Relaxed surfaces of SnGeO4 (P21/c)

Miller indices refer to the conventional cell with roughly a = 6.1 Å, b = 4.6 Å, c = 5.5 Å, beta = 123.5°. A slab's termination, or an adsorbate's site, needn't be the most stable one. Unless it was free, the lattice is the bulk crystal's, which may come from another functional.

A (011) slab (8 Ge, 32 O and 8 Sn atoms), relaxed in r2SCAN:
48
Lattice="6.0904 0 0 3.0336 6.4731 0 0 0 26.5746" pbc="T T F"
O 2.886 0.12 7.129
O 3.142 6.243 7.09
O 7.444 4.339 8.192
Ge 4.523 6.421 8.228
Sn 7.578 6.419 8.184
O 1.38 1.946 8.345
O 4.682 2.03 8.278
O 4.677 4.419 8.394
Sn 3.015 3.191 8.506
Ge 6.083 3.184 8.667
O 3.106 6.361 9.565
O 2.976 0.008 9.673
O 6.152 3.155 10.462
O 2.941 3.321 10.5
Ge 6.085 6.469 11.535
Sn 6.087 0.002 11.558
O 4.457 1.225 11.552
O 7.506 5.159 11.611
O 1.62 1.306 11.705
O 4.665 5.265 11.75
Ge 1.53 3.24 11.764
Sn 4.542 3.237 11.805
O 6.201 3.166 12.953
O 2.923 3.31 13.026
O 6.201 6.46 13.549
O 5.98 0.13 13.622
Sn 1.549 0.06 14.77
Ge 4.56 0.057 14.81
O 4.459 4.505 14.825
O 4.47 1.99 14.869
O 1.633 2.071 15.023
Ge 3.039 3.301 15.039
Sn 6.094 3.295 15.016
O 7.709 4.611 14.964
O 6.028 0.141 16.113
O 6.183 6.449 16.075
O 3.114 3.289 16.902
O 6.018 3.408 17.009
Ge 6.097 0.113 17.908
Sn 3.076 0.105 18.069
O 4.711 1.35 18.229
O 4.447 5.351 18.181
O 1.408 1.267 18.296
Ge 4.601 3.349 18.347
Sn 7.636 3.351 18.39
O 7.77 5.43 18.383
O 3.205 3.176 19.446
O 5.982 3.526 19.485

A (001) slab (6 Ge, 24 O and 6 Sn atoms), relaxed in r2SCAN:
36
Lattice="4.6194 0 0 0 6.0904 0 0 0 27.4552" pbc="T T F"
O 1.741 3.236 7.002
O 1.519 5.998 7.126
Sn 2.237 1.573 7.986
Ge 2.148 4.593 8.105
O 3.256 5.997 8.813
O 3.322 3.132 8.916
O 0.816 1.64 9.424
O 0.974 4.479 9.508
Sn 4.579 0.017 10.324
Ge 4.575 3.033 10.328
O 3.624 1.617 11.204
O 3.784 4.466 11.228
O 1.484 0.105 11.671
O 1.306 2.941 11.733
Ge 2.267 1.517 12.598
Sn 2.274 4.562 12.591
O 3.229 0.093 13.465
O 3.066 2.929 13.511
O 0.756 4.666 13.945
O 0.92 1.413 13.991
Sn 4.583 3.034 14.864
Ge 4.576 6.078 14.858
O 3.615 4.654 15.723
O 3.794 1.4 15.784
O 1.474 3.13 16.227
O 1.314 5.978 16.251
Sn 2.269 1.488 17.131
Ge 2.265 4.563 17.128
O 3.284 3.116 17.947
O 3.125 5.956 18.031
O 1.012 4.463 18.539
O 0.946 1.598 18.642
Ge 4.458 3.003 19.351
Sn 4.547 6.023 19.469
O 3.828 1.598 20.329
O 4.05 4.359 20.453

A (010) slab (6 Ge, 24 O and 6 Sn atoms), relaxed in r2SCAN:
36
Lattice="5.4557 0 0 2.0692 5.0621 0 0 0 27.7449" pbc="T T F"
O 1.434 0.747 7.128
O 4.997 3.462 7.09
Sn 6.448 2.471 8.046
Ge 4.693 4.918 8.137
O 6.418 4.458 8.803
O 2.733 1.739 8.989
O 3.689 4.22 9.494
O 5.34 1.885 9.649
Ge 3.731 2.511 10.4
Sn 7.47 5.055 10.417
O 2.184 3.188 11.199
O 3.774 0.848 11.353
O 4.824 3.379 11.765
O 1.133 0.65 11.936
Sn 6.456 2.523 12.714
Ge 4.751 5.044 12.722
O 6.312 4.394 13.503
O 2.624 1.656 13.671
O 3.659 4.187 14.074
O 5.278 1.863 14.242
Ge 3.716 2.513 15.022
Sn 7.49 5.054 15.031
O 2.167 3.181 15.809
O 3.789 0.848 15.98
O 4.809 3.379 16.392
O 1.149 0.657 16.546
Sn 6.435 2.524 17.328
Ge 4.765 5.042 17.345
O 6.375 4.416 18.096
O 2.655 1.689 18.251
O 3.768 4.27 18.756
O 5.383 1.927 18.942
Ge 3.659 2.387 19.608
Sn 7.483 5.002 19.699
O 2.469 3.278 20.617
O 3.963 0.931 20.655

A (10-2) slab (8 Ge, 32 O and 8 Sn atoms), relaxed in r2SCAN:
48
Lattice="4.6194 0 0 0 10.1887 0 0 0 25.5114" pbc="T T F"
O 0.458 5.951 7.054
O 3.685 8.846 7.296
Ge 4.548 7.45 7.838
O 0.893 2.91 8.515
O 3.353 1.369 8.617
Sn 0.116 4.701 8.621
O 1.375 8.03 8.73
Sn 2.525 9.826 8.699
O 3.574 6.462 8.972
O 0.88 0.292 9.746
Ge 4.592 1.987 9.827
O 1.452 5.472 9.917
O 3.724 3.687 10.083
Ge 2.319 7.085 10.243
O 3.21 8.719 10.246
O 1.353 2.521 11.262
O 3.692 1.108 11.375
Sn 2.307 4.338 11.376
O 0.995 7.649 11.415
Sn 0.075 9.511 11.39
O 3.261 6.192 11.582
Ge 2.327 1.654 12.649
O 0.828 5.083 12.605
O 1.576 10.148 12.555
O 3.138 3.308 12.907
Ge 0.017 6.737 12.862
O 3.886 8.431 12.956
O 0.951 2.199 13.929
O 3.305 0.742 14.097
Sn 4.617 4.053 14.135
O 1.382 7.282 14.136
Sn 2.385 9.068 14.121
O 3.662 5.869 14.249
Ge 0.01 1.306 15.269
O 0.901 9.86 15.266
O 1.414 4.704 15.429
O 3.761 2.919 15.595
Ge 2.283 6.403 15.684
O 3.189 8.099 15.765
O 1.264 1.928 16.539
O 3.684 0.361 16.781
Sn 0.215 8.753 16.812
Sn 2.426 3.689 16.891
O 1.043 7.022 16.894
O 3.202 5.48 16.996
Ge 2.239 0.94 17.674
O 1.376 9.733 18.216
O 2.768 2.44 18.457
